Relaxed structures: P-3m1 NiTe2(0001) on P-3m1 SnS2(0001)

1 cell of NiTe2(0001) on 1 of SnS2(0001), with [1-210] along [11-20]; the film is strained by −4.8% and −4.8% in the plane and +7.9% along its normal. The learned potential PET-MAD placed the film on the substrate, for up to three pairs of terminations. DFT then relaxed up to 6 Å on each side of the interface, with the rest of the substrate held and the rest of the film rigid, and the same atoms of each slab alone.

The interface (3 Ni, 8 S, 4 Sn and 6 Te atoms), relaxed in r2SCAN+rVV10:
21
Lattice="3.6639 0 0 -1.832 3.1731 0 0 0 51.2" pbc="T T F"
S 1.834 1.06 6.611
Sn 0.002 0.003 8.075
S 0 2.118 9.538
S 1.832 1.058 12.536
Sn 0 0 13.999
S 0 2.115 15.463
S 1.832 1.058 18.463
Sn 0 0 19.927
S 0 2.115 21.391
S 1.82 1.05 24.343
Sn 1.822 3.164 25.8
S -0.009 2.105 27.276
Te 1.823 1.017 30.389
Ni 1.82 3.133 31.789
Te -0.018 2.078 33.163
Te 1.885 0.983 36.087
Ni -1.779 3.099 37.5
Te 0.052 2.041 38.913
Te 1.886 0.977 41.812
Ni -1.776 3.093 43.209
Te 0.054 2.036 44.653

The slab of P-3m1 SnS2(0001) alone (8 S and 4 Sn atoms), relaxed in r2SCAN+rVV10:
12
Lattice="3.6639 0 0 -1.832 3.1731 0 0 0 34.56" pbc="T T F"
S 1.834 1.06 6.925
Sn 0.002 0.003 8.389
S 0 2.118 9.852
S 1.832 1.058 12.85
Sn 0 0 14.313
S 0 2.115 15.777
S 1.832 1.058 18.778
Sn 0 0 20.241
S 0 2.115 21.705
S 1.832 1.054 24.708
Sn 1.832 3.17 26.172
S -0.002 2.111 27.635

The strained slab of P-3m1 NiTe2(0001) alone (3 Ni and 6 Te atoms), relaxed in r2SCAN+rVV10:
9
Lattice="3.6639 0 0 -1.832 3.1731 0 0 0 28" pbc="T T F"
Te 1.808 1.014 6.866
Ni 1.81 3.127 8.288
Te -0.022 2.07 9.665
Te 1.83 1.01 12.587
Ni 1.829 3.126 13.999
Te -0.003 2.068 15.412
Te 1.831 1.004 18.312
Ni 1.833 3.12 19.708
Te -0.001 2.063 21.153
